Relaxed point defects in CaGe2O5 (Pbam)

Each is one defect in a periodic cell, named by the atoms that it adds and removes. Nearby atoms may have rearranged, and its site needn't be the most stable one. Unless it was free, the lattice is the bulk crystal's, which may come from another functional.

Ca in place of one O atom (Ca17Ge32O79, charge -1, atomic moments summing to 0.8 μB), loosely relaxed in r2SCAN:
128
Lattice="0 0 11.4447 -7.3145 -8.2941 5.7224 7.3145 -8.2941 5.7224" pbc="T T T"
O 0.767 -2.041 1.465
O 2.551 -3.56 2.862
Ge 0.726 -3.241 2.861
O -0.048 -4.399 4.059
O -4.441 -5.866 4.247
O 2.86 -5.857 4.252
O 0.761 -2.047 4.26
O -6.115 -7.812 5.652
O 1.157 -7.812 5.706
Ca 4.618 -6.908 5.72
O -2.459 -4.576 5.695
O 2.518 -3.691 5.722
Ca -0.955 -2.759 5.665
Ca -2.712 -6.943 5.794
Ca 1 -5.532 5.757
Ge 0.029 -8.288 7.126
O -4.329 -5.724 7.126
O 0.83 -10.002 7.205
Ge 7.192 -8.184 7.202
O -0.787 -6.577 7.199
O 2.885 -5.847 7.212
O 0.748 -1.724 7.209
O -3.592 -8.419 7.332
O 3.569 -8.289 7.376
O 0.012 -4.156 7.383
O 2.507 -11.865 8.582
Ge 0.809 -11.22 8.584
Ge -2.732 -9.494 8.586
Ge 4.318 -9.539 8.582
Ca -5.355 -9.149 8.593
O 5.971 -8.953 8.582
O -1.047 -8.899 8.583
O 1.127 -7.644 8.583
Ge 2.852 -7.067 8.584
Ge -4.787 -6.686 8.58
Ge -0.792 -5.36 8.582
O -2.471 -4.652 8.582
O 2.515 -3.515 8.583
Ge 0.777 -2.937 8.584
O 0.008 -12.428 9.778
O -3.59 -8.429 9.845
O 3.572 -8.287 9.79
O 0.009 -4.154 9.784
O -2.777 -10.795 9.934
Ge -3.623 -12.451 10.034
Ge 3.647 -12.445 10.038
O 4.377 -10.727 9.975
O 0.831 -10.001 9.962
Ge 0.03 -8.288 10.04
Ge 7.185 -8.182 9.965
O -0.787 -6.577 9.965
O 2.882 -5.846 9.955
O -4.325 -5.726 10.036
O 0.751 -1.724 9.959
Ca 1.001 -13.809 11.431
O 2.506 -11.936 11.443
Ca -0.97 -11.076 11.437
Ca 2.685 -9.651 11.448
O -1.132 -8.801 11.416
O 6.148 -8.718 11.434
Ca -2.711 -6.945 11.371
Ca 4.615 -6.905 11.449
Ca 0.995 -5.53 11.412
O 2.514 -3.69 11.446
O -2.485 -12.913 11.46
Ca -4.645 -9.689 11.548
O -6.115 -7.813 11.515
O 1.158 -7.811 11.459
O -2.458 -4.578 11.473
Ca -0.955 -2.757 11.502
Ge 3.732 -12.341 12.827
Ge -0.015 -8.326 12.847
O -0.875 -14.74 12.92
Ge -3.654 -12.426 12.854
O -2.876 -10.709 12.917
O 4.498 -10.648 12.91
O 0.856 -9.982 12.926
O -0.943 -6.721 12.925
O -4.44 -5.867 12.919
O 2.857 -5.856 12.916
O 0.04 -12.39 13.111
O -3.637 -8.287 13.117
O 3.639 -8.266 13.115
O -0.055 -4.39 13.107
Ge -0.816 -13.556 14.305
O -2.533 -12.969 14.307
O 2.578 -11.776 14.305
Ge 0.85 -11.191 14.305
Ge -2.852 -9.502 14.308
Ge 4.474 -9.448 14.306
O -1.097 -9.03 14.305
O 6.182 -8.837 14.306
O -6.167 -7.689 14.305
O 1.087 -7.619 14.307
Ge -4.448 -7.079 14.306
Ge 2.834 -7.057 14.306
Ge -0.903 -5.541 14.306
O -2.542 -4.743 14.307
O 0.041 -12.391 15.5
O -3.64 -8.288 15.497
O 3.638 -8.268 15.497
O -0.878 -14.739 15.692
O -2.877 -10.709 15.697
O 4.498 -10.649 15.701
O 0.853 -9.984 15.686
O -0.952 -6.725 15.683
Ge -3.657 -12.425 15.758
Ge 3.735 -12.344 15.783
Ge -0.018 -8.327 15.764
Ca -4.645 -9.687 17.073
Ca 1.002 -13.81 17.177
O -2.488 -12.911 17.153
O 2.508 -11.939 17.168
Ca -0.97 -11.078 17.177
Ca 2.684 -9.654 17.162
O -1.135 -8.803 17.195
O 6.152 -8.719 17.179
Ge 0.015 -16.566 18.565
O -0.777 -14.848 18.638
Ge -3.627 -12.449 18.579
Ge 3.649 -12.447 18.573
O 4.377 -10.728 18.635
O -2.784 -10.79 18.677
O 0.01 -12.43 18.833
Ge -0.782 -13.652 20.027
O -2.522 -13.125 20.027
O -0.777 -14.848 21.417
Ge 0.016 -16.566 21.491

Ca in place of one Ge atom (Ca17Ge31O80, charge -2), relaxed in r2SCAN:
128
Lattice="0 0 11.4447 -7.3145 -8.2941 5.7224 7.3145 -8.2941 5.7224" pbc="T T T"
Ge -0.014 -0.032 1.41
O 0.824 -1.726 1.47
O 2.521 -3.549 2.858
Ge 0.799 -2.93 2.859
O -0.006 -4.137 4.051
O -4.438 -5.866 4.241
O 2.866 -5.865 4.234
O 0.824 -1.726 4.248
Ge 3.659 -4.152 4.31
Ge -0.014 -0.032 4.306
O -6.159 -7.837 5.727
Ca -2.683 -6.907 5.744
Ca 4.636 -6.928 5.721
Ca 0.981 -5.491 5.725
O -2.482 -4.607 5.714
O 2.499 -3.672 5.721
Ca -0.98 -2.772 5.723
O 1.16 -7.721 5.791
Ge -0.003 -8.271 7.136
O 0.781 -9.996 7.227
O -0.778 -6.547 7.204
O -4.399 -5.9 7.186
O 2.854 -5.862 7.196
Ge -3.615 -4.152 7.156
O 0.812 -1.701 7.205
O -3.669 -8.317 7.388
O 3.656 -8.293 7.389
O 0.032 -4.124 7.384
O 2.514 -11.844 8.581
Ge 0.791 -11.22 8.582
Ge -2.855 -9.512 8.581
Ge 4.443 -9.513 8.581
O 6.203 -9.055 8.581
O -1.147 -8.865 8.582
O -6.185 -7.692 8.581
O 1.132 -7.671 8.582
Ge -4.453 -7.089 8.581
Ge 2.857 -7.074 8.581
Ge -0.75 -5.352 8.581
O -2.445 -4.781 8.581
O 2.529 -3.53 8.581
Ge 0.817 -2.916 8.581
O 0.009 -12.442 9.778
O -3.669 -8.317 9.774
O 3.656 -8.293 9.774
O 0.031 -4.123 9.778
O 0.781 -9.996 9.936
Ge 3.648 -12.438 10.042
O -2.864 -10.733 9.958
O 4.426 -10.725 9.965
Ge -0.003 -8.27 10.028
O -0.778 -6.546 9.958
O -4.4 -5.899 9.975
O 2.854 -5.861 9.966
Ge -3.615 -4.151 10.005
O 0.812 -1.701 9.958
O -2.516 -12.916 11.428
Ca -4.617 -9.668 11.448
Ca 2.644 -9.655 11.435
O -1.209 -8.697 11.39
O -6.159 -7.837 11.435
O 1.16 -7.721 11.373
Ca -2.683 -6.907 11.418
Ca 4.636 -6.928 11.441
Ca 0.981 -5.491 11.436
O -2.482 -4.607 11.448
O 2.499 -3.672 11.441
Ca -0.981 -2.772 11.442
Ca 0.97 -13.823 11.476
O 2.515 -11.985 11.463
Ca -0.95 -11.056 11.459
O 6.161 -8.79 11.466
O 0.758 -9.863 12.639
Ge 0.005 -8.263 12.798
Ge -3.648 -12.447 12.854
O -2.869 -10.72 12.922
O 4.511 -10.711 12.91
Ge -7.309 -8.29 12.853
O -0.807 -6.562 12.921
O -4.437 -5.867 12.921
O 2.867 -5.865 12.927
Ge 3.659 -4.152 12.852
O -0.897 -15.015 12.965
O -0.193 -12.638 12.974
O -3.642 -8.289 13.109
O 3.66 -8.299 13.11
O -0.005 -4.138 13.112
Ge -0.829 -13.693 14.304
O -2.576 -13.07 14.304
O 2.703 -11.914 14.303
Ca 0.721 -11.156 14.303
Ge -2.83 -9.502 14.304
Ge 4.466 -9.521 14.304
O -1.104 -8.928 14.303
O 6.192 -8.885 14.303
O -6.168 -7.676 14.303
O 1.124 -7.657 14.304
Ge -4.439 -7.078 14.304
Ge 2.85 -7.092 14.303
Ge -0.806 -5.355 14.304
O -2.526 -4.741 14.304
O -3.642 -8.289 15.499
O 3.66 -8.298 15.497
O -0.897 -15.014 15.642
O -0.193 -12.637 15.633
O -2.869 -10.72 15.686
O 4.51 -10.71 15.699
O -0.806 -6.562 15.686
Ge -3.648 -12.445 15.753
Ge -7.309 -8.29 15.754
Ge 0.006 -8.264 15.809
O 0.759 -9.864 15.967
Ca 0.97 -13.823 17.13
O 2.515 -11.985 17.144
Ca -0.949 -11.056 17.15
O 6.161 -8.79 17.141
O -2.516 -12.916 17.178
Ca -4.617 -9.668 17.159
Ca 2.644 -9.656 17.172
O -1.208 -8.697 17.218
O -0.784 -14.869 18.644
Ge 3.648 -12.439 18.565
O -2.863 -10.733 18.65
O 4.426 -10.725 18.643
O 0.01 -12.443 18.83
Ge -0.786 -13.649 20.026
O -2.517 -13.054 20.026
O -0.784 -14.869 21.407

Ca in place of one Ge atom (Ca17Ge31O80, charge -1, atomic moments summing to 0.9 μB), loosely relaxed in r2SCAN:
128
Lattice="0 0 11.4447 -7.3145 -8.2941 5.7224 7.3145 -8.2941 5.7224" pbc="T T T"
Ge -0.007 -0.037 1.405
O 0.826 -1.725 1.47
O 2.521 -3.551 2.858
Ge 0.803 -2.928 2.859
O -0.003 -4.133 4.053
O -4.429 -5.868 4.239
O 2.86 -5.866 4.236
O 0.826 -1.725 4.247
Ge 3.655 -4.152 4.307
Ge -0.006 -0.036 4.31
O -6.157 -7.836 5.726
Ca -2.686 -6.901 5.746
Ca 4.628 -6.93 5.706
Ca 0.98 -5.488 5.728
O -2.483 -4.605 5.716
O 2.5 -3.672 5.719
Ca -0.981 -2.773 5.727
O 1.16 -7.736 5.781
Ge -0.002 -8.267 7.144
Ge 3.659 -4.151 7.131
O 0.787 -9.993 7.222
O -0.777 -6.549 7.203
O -4.408 -5.896 7.185
O 2.853 -5.86 7.194
Ge -3.627 -4.15 7.154
O 0.809 -1.703 7.202
O -3.671 -8.313 7.388
O 3.666 -8.286 7.392
O 0.028 -4.125 7.387
O 2.518 -11.845 8.581
Ge 0.799 -11.223 8.581
Ge -2.861 -9.51 8.582
Ge 4.449 -9.512 8.581
O 6.205 -9.026 8.58
O -1.148 -8.872 8.582
O -6.196 -7.679 8.58
O 1.139 -7.674 8.582
Ge -4.457 -7.085 8.58
Ge 2.862 -7.069 8.581
Ge -0.759 -5.349 8.581
O -2.458 -4.778 8.581
O 2.529 -3.526 8.581
Ge 0.813 -2.915 8.582
O 0.008 -12.441 9.774
O -3.671 -8.313 9.774
O 3.667 -8.285 9.77
O 0.027 -4.124 9.776
O 0.788 -9.994 9.942
Ge 3.655 -12.436 10.042
O -2.869 -10.732 9.958
O 4.433 -10.722 9.965
Ge -0.002 -8.267 10.021
O -0.776 -6.549 9.96
O -4.41 -5.896 9.976
O 2.854 -5.859 9.968
Ge -3.627 -4.15 10.008
Ge 3.659 -4.149 10.031
O 0.81 -1.703 9.961
Ca 1.003 -13.832 11.445
O -2.514 -12.917 11.432
Ca -0.982 -11.06 11.428
Ca 2.686 -9.657 11.418
O -1.199 -8.704 11.395
O -6.157 -7.836 11.435
O 1.162 -7.737 11.383
Ca -2.686 -6.902 11.416
Ca 0.981 -5.488 11.433
O -2.483 -4.606 11.446
O 2.501 -3.672 11.443
Ca -0.982 -2.774 11.438
O 2.509 -11.981 11.456
Ca -4.619 -9.666 11.45
O 6.162 -8.785 11.461
Ca 4.629 -6.929 11.455
O 0.757 -9.867 12.612
Ge -0.005 -8.241 12.8
O -0.904 -15.005 12.945
O -2.859 -10.726 12.921
O 4.503 -10.714 12.911
Ge -7.309 -8.293 12.855
O -0.807 -6.553 12.924
O -4.428 -5.868 12.923
O 2.863 -5.867 12.925
Ge 3.657 -4.153 12.856
O -0.188 -12.664 12.997
O -3.63 -8.291 13.11
O 3.655 -8.301 13.113
O -0.001 -4.134 13.11
Ge -0.868 -13.745 14.301
O -2.577 -13.073 14.304
O 2.68 -11.908 14.304
Ca 0.677 -11.124 14.304
Ge -2.829 -9.508 14.303
Ge 4.466 -9.524 14.304
O -1.085 -8.947 14.303
O 6.189 -8.885 14.303
O -6.164 -7.679 14.303
O 1.129 -7.694 14.304
Ge -4.434 -7.081 14.304
Ge 2.851 -7.09 14.303
Ge -0.804 -5.34 14.304
O -2.522 -4.735 14.304
O -3.63 -8.291 15.497
O 3.654 -8.301 15.493
O -0.19 -12.663 15.612
O -0.902 -15.002 15.66
O -2.859 -10.725 15.686
O 4.501 -10.713 15.698
O -0.807 -6.553 15.683
Ge -7.308 -8.292 15.752
Ge -0.004 -8.242 15.807
O 0.756 -9.867 15.994
O 6.161 -8.787 17.144
Ca 1.004 -13.832 17.162
O -2.512 -12.915 17.174
O 2.51 -11.981 17.152
Ca -0.979 -11.055 17.182
Ca -4.619 -9.666 17.157
Ca 2.682 -9.657 17.188
O -1.198 -8.702 17.213
O -0.78 -14.869 18.642
Ge 3.655 -12.437 18.566
O 4.433 -10.722 18.643
O -2.867 -10.732 18.65
O 0.009 -12.442 18.833
Ge -0.789 -13.655 20.026
O -2.518 -13.055 20.026
O -0.78 -14.87 21.409

Ge in place of one O atom (Ca16Ge33O79, charge +2), loosely relaxed in r2SCAN:
128
Lattice="0 0 11.4447 -7.3145 -8.2941 5.7224 7.3145 -8.2941 5.7224" pbc="T T T"
Ge 0.007 -0.05 1.405
O 0.842 -1.717 1.486
Ge 0.816 -2.951 2.848
O 2.54 -3.539 2.863
O 0.04 -4.176 4.045
O -4.355 -5.873 4.219
O 2.898 -5.849 4.258
Ge -3.609 -4.133 4.283
O 0.785 -1.768 4.254
Ge -0.07 -0.125 4.352
O -6.165 -7.841 5.725
Ca -2.682 -6.92 5.726
Ca 4.619 -6.913 5.693
Ca 1.016 -5.49 5.744
O -2.45 -4.638 5.711
O 2.518 -3.674 5.721
Ca -0.925 -2.81 5.722
O 1.172 -7.767 5.763
Ge -0.009 -8.257 7.148
Ge -3.497 -4.079 7.118
O 0.762 -9.993 7.198
O -0.78 -6.547 7.191
O 2.921 -5.846 7.217
O 0.82 -1.702 7.23
O -4.674 -5.782 7.306
O 3.675 -8.271 7.38
O -3.683 -8.221 7.402
O 0.048 -4.14 7.392
O 6.178 -8.987 8.548
O 2.511 -11.848 8.584
Ge 0.797 -11.214 8.565
Ge -2.876 -9.481 8.589
Ge 4.426 -9.519 8.572
O -1.155 -8.861 8.582
O -6.276 -7.683 8.634
O 1.135 -7.664 8.571
Ge -4.525 -7.116 8.634
Ge 2.867 -7.089 8.582
Ge -0.76 -5.349 8.575
O -2.499 -4.787 8.55
O 2.555 -3.527 8.595
Ge 0.818 -2.923 8.595
O -0.024 -12.424 9.743
O -3.724 -8.338 9.793
O 3.601 -8.341 9.772
O 0.002 -4.119 9.778
Ge -3.637 -12.427 10.036
O -2.85 -10.714 9.957
O 4.473 -10.731 9.96
O 0.771 -10 9.953
Ge 0.006 -8.259 10.008
O -0.774 -6.545 9.955
O -4.381 -5.893 9.983
O 2.926 -5.862 9.957
Ge -3.65 -4.153 10.019
O 0.801 -1.706 9.972
Ge -0.017 -0.019 10.028
Ca 1.03 -13.919 11.114
O 2.566 -11.996 11.447
Ca -0.995 -11.005 11.356
Ca 2.652 -9.681 11.44
O -1.159 -8.693 11.411
O -6.21 -7.852 11.425
O 1.194 -7.747 11.38
Ca -2.681 -6.907 11.411
Ca 0.991 -5.466 11.415
O -2.502 -4.597 11.433
O 2.515 -3.675 11.449
Ca -1.004 -2.766 11.438
O -2.46 -12.879 11.456
Ca -4.658 -9.674 11.452
O 6.127 -8.859 11.515
Ca 4.509 -6.97 11.538
Ge -3.645 -12.427 12.847
Ge 0.033 -8.147 12.77
O -0.808 -14.869 12.885
O -2.864 -10.71 12.919
O 4.538 -10.69 12.91
O 0.739 -9.844 12.866
Ge 7.29 -8.311 12.868
O -0.818 -6.526 12.907
O -4.425 -5.864 12.917
O 2.868 -5.859 12.943
O -3.664 -8.289 13.095
O 3.577 -8.333 13.141
O -0.002 -4.122 13.094
Ge 1.147 -12.694 13.525
O 2.599 -11.829 14.246
O -2.449 -12.987 14.319
Ge -0.142 -10.617 14.292
Ge -2.933 -9.507 14.304
Ge 4.439 -9.5 14.315
O -1.155 -8.913 14.295
O 6.168 -8.897 14.323
O -6.189 -7.646 14.309
O 1.094 -7.603 14.323
Ge -4.448 -7.086 14.282
Ge 2.843 -7.071 14.333
Ge -0.798 -5.324 14.295
O -2.51 -4.711 14.276
Ge -1.048 -14.076 14.445
O 0.38 -13.246 15.115
O -3.687 -8.302 15.495
O 3.646 -8.287 15.516
O -2.849 -10.711 15.697
O 4.429 -10.729 15.67
O -0.864 -6.55 15.672
O -1.148 -15.175 15.775
Ge -3.644 -12.429 15.772
O 0.69 -9.896 15.751
Ge 0.002 -8.166 15.828
O 2.473 -11.99 17.132
Ca 1.036 -13.875 17.232
O -2.47 -12.897 17.168
Ca -4.639 -9.662 17.176
Ca 2.65 -9.668 17.15
O 6.151 -8.761 17.169
O -1.183 -8.701 17.196
Ca -1.012 -11.006 17.259
O -0.815 -14.883 18.627
Ge -3.652 -12.433 18.584
Ge 3.643 -12.428 18.555
O -2.893 -10.681 18.646
O 4.388 -10.71 18.62
O 0.012 -12.445 18.802
Ge -0.814 -13.656 19.985
O -2.517 -13.019 20.015
O -0.805 -14.871 21.381

Ge in place of one O atom (Ca16Ge33O79, charge +4), loosely relaxed in r2SCAN:
128
Lattice="0 0 11.4447 -7.3145 -8.2941 5.7224 7.3145 -8.2941 5.7224" pbc="T T T"
O 0.81 -1.652 1.466
O 2.527 -3.548 2.863
Ge 0.802 -2.928 2.873
O -0.016 -4.127 4.063
O 2.908 -5.894 4.24
O 0.803 -1.713 4.241
O -4.73 -5.828 4.332
Ge 3.681 -4.191 4.317
Ge -0.005 -0.017 4.353
O 1.251 -7.845 5.723
Ge -5 -7.209 5.721
Ca 4.597 -6.939 5.722
Ca -2.236 -6.848 5.72
Ca 1.04 -5.517 5.722
O -2.603 -4.635 5.723
O 2.535 -3.705 5.722
Ca -1.005 -2.793 5.723
Ge 0.105 -8.31 7.132
O -3.854 -8.03 7.054
O -4.738 -5.823 7.113
Ge 3.679 -4.19 7.128
Ge -0.006 -0.017 7.092
O 0.817 -10.036 7.19
O -0.636 -6.564 7.219
O 2.908 -5.894 7.205
O 0.803 -1.713 7.204
Ge 7.226 -8.314 7.282
O 3.681 -8.327 7.384
O -0.016 -4.128 7.382
O -1.136 -8.88 8.546
O -2.593 -4.857 8.507
O 2.493 -11.888 8.588
Ge 0.781 -11.215 8.571
Ge -2.762 -9.64 8.632
Ge 4.41 -9.54 8.6
O 6.149 -8.941 8.624
O -6.204 -7.699 8.609
O 1.168 -7.734 8.598
Ge -4.503 -7.065 8.551
Ge 2.878 -7.105 8.586
Ge -0.796 -5.335 8.578
O 2.526 -3.549 8.581
Ge 0.8 -2.929 8.571
O -3.663 -8.363 9.557
O -0.15 -12.349 9.714
O 3.659 -8.309 9.782
O -0.033 -4.092 9.775
O -0.789 -6.559 9.948
O -4.433 -5.921 9.943
O -2.847 -10.764 10.012
O 4.418 -10.735 9.981
O 0.761 -10.004 9.962
Ge 0.007 -8.273 10.031
O 2.848 -5.895 9.966
Ge -3.65 -4.181 10.026
Ge 3.62 -4.207 10.027
O 0.811 -1.652 9.978
Ge 3.588 -12.389 10.052
Ca 0.552 -13.511 11.444
O -2.451 -12.941 11.445
O 2.414 -11.937 11.444
Ca -1.011 -10.969 11.447
Ca -4.646 -9.705 11.445
Ca 2.641 -9.636 11.446
O 6.147 -8.783 11.445
O -1.184 -8.715 11.446
O -6.13 -7.846 11.445
O 1.145 -7.819 11.446
Ca -2.67 -6.935 11.444
Ca 4.617 -6.933 11.445
Ca 0.933 -5.53 11.444
O -2.491 -4.648 11.444
O 2.463 -3.754 11.445
Ca -0.996 -2.767 11.446
Ge 3.586 -12.388 12.837
O -0.747 -14.863 12.946
O -2.849 -10.763 12.882
O 4.418 -10.735 12.91
O 0.761 -10.004 12.93
Ge 0.007 -8.273 12.861
O -0.788 -6.559 12.942
O -4.434 -5.921 12.945
O 2.848 -5.896 12.923
Ge -3.651 -4.182 12.861
Ge 3.621 -4.208 12.862
O 3.659 -8.309 13.109
O -0.032 -4.092 13.115
O -0.149 -12.351 13.175
O -3.662 -8.362 13.325
O -2.532 -13.038 14.34
O 2.492 -11.887 14.301
Ge 0.779 -11.216 14.319
Ge -2.766 -9.636 14.262
Ge 4.409 -9.539 14.291
O -1.138 -8.88 14.345
O 6.148 -8.94 14.264
O -6.204 -7.697 14.28
O 1.169 -7.735 14.294
Ge -4.502 -7.068 14.334
Ge 2.878 -7.105 14.303
Ge -0.795 -5.334 14.312
Ge -0.81 -13.643 14.374
O -2.592 -4.858 14.382
O 0.03 -12.463 15.535
O 3.679 -8.327 15.506
Ge 7.226 -8.313 15.606
O -0.806 -14.9 15.701
O 4.454 -10.769 15.664
O -2.925 -10.673 15.703
O 0.817 -10.038 15.701
O -0.635 -6.565 15.67
Ge 0.105 -8.312 15.759
O -3.852 -8.04 15.826
Ca 0.986 -13.837 17.166
O -2.519 -12.88 17.167
O 2.513 -12.032 17.166
Ca -0.956 -11.074 17.169
Ca -4.622 -9.888 17.167
Ca 2.702 -9.722 17.168
O -1.065 -8.768 17.168
O 6.33 -8.666 17.167
O -0.807 -14.899 18.631
O -2.924 -10.67 18.632
O 4.454 -10.769 18.671
O 0.033 -12.464 18.799
Ge -0.81 -13.642 19.958
O -2.531 -13.037 19.993
O -0.748 -14.863 21.387

Ge in place of one O atom (Ca16Ge33O79, charge +6), loosely relaxed in r2SCAN:
128
Lattice="0 0 11.4447 -7.3145 -8.2941 5.7224 7.3145 -8.2941 5.7224" pbc="T T T"
O 0.768 -1.705 1.501
O 2.48 -3.585 2.814
Ge 0.787 -2.938 2.854
O 0.01 -4.159 4.063
O 2.831 -5.876 4.201
O 0.777 -1.74 4.239
O -4.287 -5.926 4.276
Ge -3.558 -4.169 4.269
Ge 3.58 -4.14 4.265
Ge -0.026 -0.067 4.369
O -6.193 -7.845 5.731
O 1.216 -7.85 5.73
Ca -2.592 -6.949 5.687
Ca 4.583 -6.903 5.673
Ca 0.988 -5.531 5.724
O -2.451 -4.62 5.713
O 2.435 -3.677 5.695
Ca -0.803 -2.754 5.718
Ge 7.289 -8.32 7.137
Ge 3.591 -4.142 7.074
O 0.814 -10.002 7.246
Ge 0.032 -8.278 7.16
O -0.721 -6.569 7.191
O 2.824 -5.832 7.23
Ge -3.256 -3.917 7.169
O 0.841 -1.683 7.253
O 3.677 -8.268 7.385
O -3.718 -8.054 7.386
O 0.071 -4.137 7.41
O -2.488 -4.863 8.539
Ge 0.827 -11.232 8.61
Ge 4.436 -9.505 8.596
Ge -2.944 -9.398 8.568
O -1.167 -8.921 8.585
O 6.135 -8.822 8.595
O -6.311 -7.681 8.648
O 1.144 -7.713 8.604
Ge 2.859 -7.106 8.569
Ge -0.697 -5.381 8.589
Ge 0.825 -2.909 8.621
O 2.524 -11.897 8.662
Ge -4.611 -7.052 8.652
O 2.649 -3.407 8.654
O -0.025 -12.435 9.769
O -3.757 -8.256 9.782
O 3.65 -8.305 9.787
O 0.046 -4.157 9.789
O -3.027 -10.666 9.9
O -4.479 -5.776 9.943
O 4.422 -10.735 10.021
O 0.793 -10.024 10.01
Ge 0.009 -8.308 10.019
O -0.742 -6.59 9.976
O 2.868 -5.91 9.967
Ge 3.652 -4.268 10.024
O 0.754 -1.711 9.998
Ge -3.59 -4.108 10.076
Ca 1.012 -13.974 11.058
Ca -1.183 -11.011 11.147
O -2.555 -12.887 11.401
Ca -4.683 -9.66 11.413
Ca 2.737 -9.646 11.402
O -6.161 -7.818 11.449
Ca -2.713 -6.879 11.361
Ca 1 -5.492 11.422
O 2.55 -3.637 11.373
O 6.16 -8.788 11.492
O -1.153 -8.74 11.45
O 1.169 -7.88 11.5
Ca 4.605 -6.951 11.536
O -2.474 -4.602 11.46
Ca -0.963 -2.763 11.462
O 2.512 -11.978 11.776
O -0.724 -14.747 12.825
O -2.873 -10.733 12.843
Ge -0.094 -8.055 12.797
Ge 3.622 -4.124 12.842
O 4.744 -10.596 12.918
Ge -7.297 -8.274 12.881
O -0.874 -6.476 12.9
O 2.873 -5.876 12.894
O -4.437 -5.847 12.935
O 0.274 -11.124 12.96
O -3.629 -8.231 13.04
O 2.187 -14.018 13.1
O 3.619 -8.346 13.126
O 0.018 -4.138 13.099
Ge 1.458 -12.414 13.449
O -1.061 -9.043 14.107
Ge -2.921 -9.483 14.156
O 1.122 -7.868 14.25
O -2.525 -13.079 14.27
O 2.781 -11.645 14.305
O 6.197 -8.835 14.323
Ge -4.439 -7.093 14.274
Ge 2.841 -7.098 14.282
Ge -0.777 -5.301 14.306
O -2.494 -4.728 14.297
Ge -1.039 -14.035 14.379
Ge 4.499 -9.454 14.356
O -6.167 -7.626 14.351
Ge -0.52 -10.843 14.586
O 0.152 -12.679 14.833
O -2.181 -10.817 15.366
O -3.656 -8.455 15.461
O 3.623 -8.297 15.51
O -0.77 -6.625 15.606
O 4.557 -10.722 15.686
O -0.88 -14.921 15.849
O 0.567 -10.102 15.765
Ge 0.063 -8.262 15.82
Ge 7.267 -8.31 15.767
O -2.471 -12.854 17.142
Ca 1.003 -13.816 17.209
O 2.513 -11.965 17.165
Ca 2.71 -9.682 17.185
Ca -4.739 -9.621 17.216
O -1.144 -8.715 17.189
O 6.115 -8.732 17.198
Ca -1.054 -10.967 17.521
O -0.788 -14.857 18.633
Ge 3.659 -12.436 18.583
O -3.027 -10.59 18.613
O 4.413 -10.72 18.678
O 0.042 -12.446 18.844
Ge -0.835 -13.653 19.999
O -2.53 -12.957 19.985
O -0.839 -14.863 21.389
